Relaxed crystal structures

Cr2F5 (C2/c), relaxed in PBE:
{"group": "C2/c", "cell": {"a": 8.189, "b": 7.579, "c": 7.206, "beta": 121.31}, "sites": [["Cr", "4c", 0.25, 0.25, 0], ["Cr", "4d", 0.25, 0.25, 0.5], ["F", "4e", 0, 0.2008, 0.25], ["F", "8f", 0.1406, 0.2311, 0.6829], ["F", "8f", 0.1994, 0.4974, 0.4687]]}

CrVF5 (C2/c), relaxed in PBE:
{"group": "C2/c", "cell": {"a": 7.384, "b": 7.641, "c": 7.409, "beta": 121.46}, "sites": [["V", "4c", 0.25, 0.25, 0], ["Cr", "4d", 0.25, 0.25, 0.5], ["F", "4e", 0, 0.1754, 0.25], ["F", "8f", 0.0986, 0.2295, 0.6553], ["F", "8f", 0.1877, 0.4933, 0.4544]]}

NaCrVF6 (P-31c), relaxed in PBE:
{"group": "P-31c", "cell": {"a": 5.322, "c": 8.98}, "sites": [["V", "2b", 0, 0, 0], ["Na", "2c", "1/3", "2/3", 0.25], ["Cr", "2d", "2/3", "1/3", 0.25], ["F", "12i", 0.3439, 0.0399, 0.1246]]}

LiCrVF6 (R3), relaxed in PBE:
{"group": "R3", "cell": {"a": 5.152, "c": 14.052}, "sites": [["Cr", "3a", 0, 0, 0], ["V", "3a", 0, 0, 0.5023], ["Li", "3a", 0, 0, 0.3011], ["F", "9b", 0.0559, 0.3476, 0.0747], ["F", "9b", 0.9806, 0.6728, 0.9171]]}
